Relaxed surfaces of AgZn2InS4 (I-42m)

Miller indices refer to the conventional cell with roughly a = 5.7 Å, c = 11.3 Å. A slab's termination, or an adsorbate's site, needn't be the most stable one. Unless it was free, the lattice is the bulk crystal's, which may come from another functional.

A (110) slab (3 Ag, 3 In, 12 S and 6 Zn atoms), relaxed in r2SCAN with the first 8 atoms held:
24
Lattice="6.8683 0 0 -2.3217 6.464 0 0 0 24.3142" pbc="T T F"
Zn 3.434 0 11.187
S 5.615 0.881 11.151
Zn -1.161 3.232 11.187
S 1.02 4.113 11.223
Ag 0 0 13.163
S 2.41 0.764 13.163
In 2.273 3.232 13.163
S 4.642 3.938 13.163
S 0.918 4.185 6.823
S 5.646 0.86 7.231
Zn -0.836 3.118 7.71
Zn 1.33 6.197 7.71
Ag 2.033 3.401 8.915
In -2.305 6.452 9.189
S 2.349 0.82 9.268
S 4.569 3.977 9.268
S 0.982 4.141 15.069
Zn 3.415 0.03 15.189
S 5.604 0.889 15.193
Zn 5.673 3.24 15.189
Ag 2.53 3.052 16.62
In -1.981 6.224 16.619
S 2.465 0.666 17.194
S 4.753 3.919 17.194

A (102) slab (6 Ag, 6 In, 24 S and 12 Zn atoms), relaxed in r2SCAN:
48
Lattice="5.5882 0 0 0 15.8477 0 0 0 24.52" pbc="T T F"
S 1.115 5.84 6.832
S 1.598 2.173 7.149
S 1.335 13.647 7.213
S 1.445 9.911 7.392
Ag 0.445 0.087 7.658
Zn 0.309 3.878 7.735
In 0.301 7.822 7.855
Zn 0.282 11.821 7.955
Ag 2.527 5.929 8.924
Zn 2.706 1.964 9.121
S 4.121 3.925 9.201
In 2.715 13.947 9.203
Zn 2.767 9.888 9.333
S 4.058 11.809 9.303
S 4.144 0.1 9.354
S 4.091 7.945 9.485
S 1.323 1.941 11.106
S 1.336 9.784 11.215
Zn 5.537 0.016 11.258
In 5.501 3.955 11.257
S 1.315 6.026 11.251
S 1.409 14.014 11.334
Zn 5.506 7.911 11.409
Ag 5.574 11.953 11.355
Zn 2.712 6.008 13.111
Ag 2.78 1.966 13.165
S 4.203 15.753 13.186
S 4.13 4.135 13.305
S 4.109 7.893 13.269
In 2.707 9.964 13.263
Zn 2.743 13.903 13.262
S 4.117 11.978 13.414
S 1.297 5.974 15.035
S 1.264 2.11 15.217
Zn 5.561 4.031 15.187
S 1.35 13.82 15.166
S 1.327 9.994 15.319
In 5.509 15.82 15.317
Zn 5.5 11.955 15.399
Ag 5.321 7.99 15.596
Zn 3.076 2.098 16.565
In 3.095 6.097 16.665
Zn 3.103 10.041 16.785
Ag 3.239 13.832 16.862
S 4.239 4.008 17.128
S 4.129 0.272 17.307
S 4.392 11.746 17.371
S 3.909 8.079 17.688

A (101) slab (6 Ag, 6 In, 24 S and 12 Zn atoms), relaxed in r2SCAN with the first 22 atoms held:
48
Lattice="6.8683 0 0 -2.3217 10.2097 0 0 0 29.4104" pbc="T T F"
S 1.253 4.002 11.612
S 3.526 9.107 11.612
Ag 4.595 1.012 12.203
Ag 0 6.117 12.203
S 2.185 0.529 12.795
S 4.458 5.634 12.795
Zn 1.161 2.542 13.454
Zn 3.434 7.647 13.454
S 5.848 2.011 14.159
S 1.253 7.116 14.159
In 4.595 4.071 14.705
In 0 9.176 14.705
S 2.226 3.624 15.251
S 4.499 8.729 15.251
Zn 5.756 0.495 15.956
Zn 1.161 5.6 15.956
S -1.02 5.015 16.616
S 1.253 10.12 16.616
Ag 2.322 2.025 17.207
Ag 4.595 7.13 17.207
S -0.088 1.541 17.798
S 2.185 6.646 17.798
S 2.013 9.597 7.69
S 0.083 4.834 7.767
Ag 6.551 0.078 7.958
Zn 3.666 1.137 8.936
Zn -1.137 6.245 8.962
S 3.475 5.979 9.054
S 1.378 1.078 9.222
In 0.128 3.254 9.537
In 2.331 8.057 9.65
S 4.637 2.673 10.26
S -0.073 7.795 10.289
Zn 3.395 4.615 10.938
Zn -1.19 9.709 11
Zn 1.154 8.637 18.422
Zn 5.844 3.556 18.467
S 3.597 3.135 19.09
S -1.044 8.231 19.175
In 2.239 5.112 19.781
In 0.066 0.157 19.856
S 2.16 9.885 20.19
S -0.068 4.516 20.361
Zn -1.398 6.351 20.405
Zn 3.029 1.465 20.508
Ag 2.666 7.969 21.433
S 1.216 1.157 21.696
S 3.647 5.869 21.69

A (001) slab (3 Ag, 3 In, 12 S and 6 Zn atoms), relaxed in r2SCAN:
24
Lattice="5.5882 0 0 0 5.5882 0 0 0 31.2534" pbc="T T F"
Zn 0 2.794 8.318
S 1.428 1.213 8.415
S 4.161 4.375 8.415
Ag 2.794 2.794 9.892
In 0 0 10.046
S 4.198 1.4 11.537
S 1.39 4.188 11.537
Zn 2.794 0 12.811
Zn 0 2.794 12.823
S 1.422 1.418 14.095
S 4.166 4.17 14.095
Ag 0 0 15.627
In 2.794 2.794 15.627
S 4.166 1.418 17.158
S 1.422 4.17 17.158
Zn 2.794 0 18.442
Zn 0 2.794 18.43
S 1.39 1.4 19.717
S 4.198 4.188 19.717
In 0 0 21.207
Ag 2.794 2.794 21.361
S 4.161 1.213 22.838
S 1.428 4.375 22.838
Zn 0 2.794 22.936
